Relaxed structures: R-3c InF3(01-12) on P-3m1 Ba5Nb4O15(0001)

2 cells of InF3(01-12) on 2 of Ba5Nb4O15(0001), with [01-1-1] along [11-20]; the film is strained by +0.8% and −1.4% in the plane and +0.4% along its normal. The learned potential PET-MAD placed the film on the substrate, for up to three pairs of terminations. DFT then relaxed up to 6 Å on each side of the interface, with the rest of the substrate held and the rest of the film rigid, and the same atoms of each slab alone.

The interface (20 Ba, 60 F, 20 In, 16 Nb and 60 O atoms), relaxed in r2SCAN+rVV10:
176
Lattice="5.789 0 0 0 10.0268 0 0 0 57.6" pbc="T T F"
Ba 0.001 3.347 7.244
Ba 2.896 8.36 7.244
O 1.411 0.825 7.5
O 4.366 0.81 7.503
O 2.9 3.378 7.504
O 1.471 5.823 7.503
O 4.306 5.839 7.5
O 0.005 8.391 7.504
Nb 0 0.001 8.318
Nb 2.894 5.015 8.318
Ba 2.894 1.672 9.56
Ba 5.788 6.685 9.56
O 5.787 1.716 9.813
O 1.411 4.155 9.814
O 4.381 4.158 9.812
O 2.893 6.729 9.813
O 1.487 9.171 9.812
O 4.305 9.168 9.814
Nb 0 3.344 10.858
Nb 2.895 8.357 10.858
Ba 0 0 12.09
O 2.894 0 12.09
O 1.447 2.507 12.09
O 4.342 2.507 12.09
O 0 5.013 12.09
Ba 2.894 5.013 12.09
O 1.447 7.52 12.09
O 4.342 7.52 12.09
Nb 2.894 1.671 13.328
Nb 0 6.685 13.328
O 1.469 0.848 14.352
O 4.32 0.848 14.352
O 2.894 3.317 14.352
O 1.426 5.861 14.352
O 4.363 5.861 14.352
O 0 8.331 14.352
Ba 0 3.342 14.546
Ba 2.894 8.356 14.546
Nb 0 0 15.823
Nb 2.894 5.013 15.823
O 0 1.647 16.651
O 1.468 4.19 16.651
O 4.321 4.19 16.651
O 2.894 6.66 16.651
O 1.426 9.204 16.651
O 4.363 9.204 16.651
Ba 2.894 1.671 17.128
Ba 0 6.685 17.128
Ba 0 3.342 18.804
Ba 2.894 8.356 18.804
O 1.426 0.823 19.282
O 4.363 0.823 19.282
O 2.894 3.367 19.282
O 1.468 5.837 19.282
O 4.321 5.837 19.282
O 0 8.38 19.282
Nb 0 0 20.109
Nb 2.894 5.013 20.109
Ba 2.894 1.671 21.386
Ba 0 6.685 21.386
O 0 1.696 21.581
O 1.426 4.165 21.581
O 4.363 4.165 21.581
O 2.894 6.709 21.581
O 1.469 9.179 21.581
O 4.32 9.179 21.581
Nb 0 3.342 22.605
Nb 2.894 8.356 22.605
Ba 0 0 23.843
O 2.894 0 23.843
O 1.447 2.507 23.843
O 4.342 2.507 23.843
O 0 5.013 23.843
Ba 2.894 5.013 23.843
O 1.447 7.52 23.843
O 4.342 7.52 23.843
Nb 2.897 1.672 25.071
Nb 0.003 6.685 25.071
O 1.5 0.827 26.123
O 4.322 0.889 26.135
O 2.865 3.304 26.121
O 4.398 5.841 26.13
O 1.433 5.901 26.123
O 5.756 8.318 26.119
Ba 0.004 3.341 26.374
Ba 2.904 8.353 26.37
Nb 2.894 5.011 27.62
Nb 0.018 10.024 27.619
O 1.42 4.297 28.431
O 1.365 9.091 28.428
O 0.146 1.622 28.459
O 4.244 4.09 28.456
O 3.012 6.639 28.454
O 4.337 9.313 28.456
Ba 2.929 1.663 28.683
Ba 5.779 6.69 28.68
F 2.992 0.887 31.383
F 0.129 6.061 31.386
F 3.053 8.252 32.011
F 0.157 8.661 31.985
F 3.542 3.258 32.121
F 0.677 3.658 32.159
In 4.79 4.783 32.705
In 1.425 7.178 32.714
In 4.311 9.756 32.662
F 0.01 1.179 32.803
In 1.885 2.115 32.755
F 2.926 5.732 32.826
F 2.842 0.623 33.846
F 5.739 6.254 33.85
F 4.899 9.015 34.539
F 1.875 3.003 34.628
F 4.768 3.889 34.595
F 1.992 7.921 34.576
F 1.129 0.529 35.942
F 4.028 6.341 35.935
F 4.099 1.401 36.018
F 1.197 5.47 36.028
In 2.237 2.183 36.515
In 5.125 4.675 36.503
In 2.228 7.189 36.518
In 5.118 9.697 36.507
F 0.441 3.036 37.116
F 3.323 3.837 37.099
F 0.441 8.049 37.116
F 3.323 8.85 37.099
F 5.409 0.455 38.407
F 2.575 1.394 38.399
F 5.409 5.469 38.407
F 2.575 6.407 38.399
F 4.662 3.023 39.709
F 1.753 3.821 39.685
F 4.662 8.036 39.709
F 1.753 8.835 39.685
In 2.86 2.176 40.302
In 5.755 4.684 40.302
In 2.86 7.189 40.302
In 5.755 9.698 40.302
F 3.966 0.529 40.915
F 1.058 1.33 40.898
F 3.966 5.543 40.915
F 1.058 6.343 40.898
F 3.144 2.962 42.206
F 0.31 3.9 42.198
F 3.144 7.975 42.206
F 0.31 8.914 42.198
F 2.398 0.516 43.508
F 5.277 1.314 43.484
F 2.398 5.529 43.508
F 5.277 6.328 43.484
In 3.49 2.178 44.101
In 0.595 4.682 44.101
In 3.49 7.191 44.101
In 0.595 9.696 44.101
F 1.694 3.04 44.705
F 4.591 3.832 44.704
F 1.694 8.054 44.705
F 4.591 8.845 44.704
F 0.852 0.561 45.939
F 0.852 5.574 45.939
F 3.777 1.477 46.068
F 3.777 6.491 46.068
F 2.856 3.786 47.3
F 2.856 8.799 47.3
F 0.122 2.99 47.381
F 0.122 8.004 47.381
In 1.122 4.725 47.786
In 1.122 9.738 47.786
In 4.041 2.183 48.035
In 4.041 7.197 48.035
F 5.17 0.467 48.496
F 5.17 5.481 48.496
F 2.236 1.203 48.589
F 2.236 6.217 48.589
F 4.186 3.059 49.769
F 4.186 8.073 49.769

The strained slab of R-3c InF3(01-12) alone (60 F and 20 In atoms), relaxed in r2SCAN+rVV10:
80
Lattice="5.789 0 0 0 10.0268 0 0 0 32" pbc="T T F"
F 3.192 0.723 6.827
F 0.295 5.879 6.827
F 3.171 8.119 7.401
F 0.277 8.509 7.405
F 3.709 3.135 7.533
F 0.815 3.462 7.528
In 2.066 1.953 8.144
In 4.963 4.644 8.144
In 1.555 7.021 8.117
In 4.448 9.604 8.119
F 0.188 1.002 8.205
F 3.087 5.597 8.204
F 2.981 0.472 9.296
F 0.097 6.119 9.297
F 2.024 2.86 10.016
F 4.921 3.736 10.017
F 2.146 7.775 9.972
F 5.045 8.851 9.973
F 4.158 6.202 11.339
F 1.262 0.4 11.354
F 4.241 1.274 11.432
F 1.339 5.333 11.448
In 2.373 2.054 11.918
In 5.263 4.545 11.919
In 2.363 7.059 11.927
In 5.254 9.569 11.928
F 0.578 2.905 12.53
F 3.46 3.706 12.512
F 0.578 7.919 12.53
F 3.46 8.72 12.512
F 5.545 0.325 13.82
F 2.711 1.263 13.812
F 5.545 5.338 13.82
F 2.711 6.277 13.812
F 4.799 2.892 15.122
F 1.889 3.691 15.099
F 4.799 7.906 15.122
F 1.889 8.704 15.099
In 2.997 2.045 15.716
In 0.103 4.554 15.716
In 2.997 7.059 15.716
In 0.103 9.567 15.716
F 4.102 0.399 16.329
F 1.195 1.2 16.311
F 4.102 5.412 16.329
F 1.195 6.213 16.311
F 3.281 2.831 17.619
F 0.447 3.77 17.611
F 3.281 7.845 17.619
F 0.447 8.783 17.611
F 2.534 0.386 18.921
F 5.413 1.184 18.898
F 2.534 5.399 18.921
F 5.413 6.197 18.898
In 3.627 2.047 19.515
In 0.732 4.552 19.515
In 3.627 7.061 19.515
In 0.732 9.566 19.515
F 1.831 2.91 20.119
F 4.728 3.702 20.118
F 1.831 7.923 20.119
F 4.728 8.715 20.118
F 0.989 0.43 21.353
F 0.989 5.444 21.353
F 3.914 1.347 21.481
F 3.914 6.361 21.481
F 2.992 3.656 22.714
F 2.992 8.669 22.714
F 0.259 2.86 22.795
F 0.259 7.873 22.795
In 1.259 4.594 23.2
In 1.259 9.608 23.2
In 4.178 2.053 23.449
In 4.178 7.066 23.449
F 5.306 0.337 23.91
F 5.306 5.35 23.91
F 2.373 1.073 24.003
F 2.373 6.086 24.003
F 4.323 2.929 25.183
F 4.323 7.942 25.183
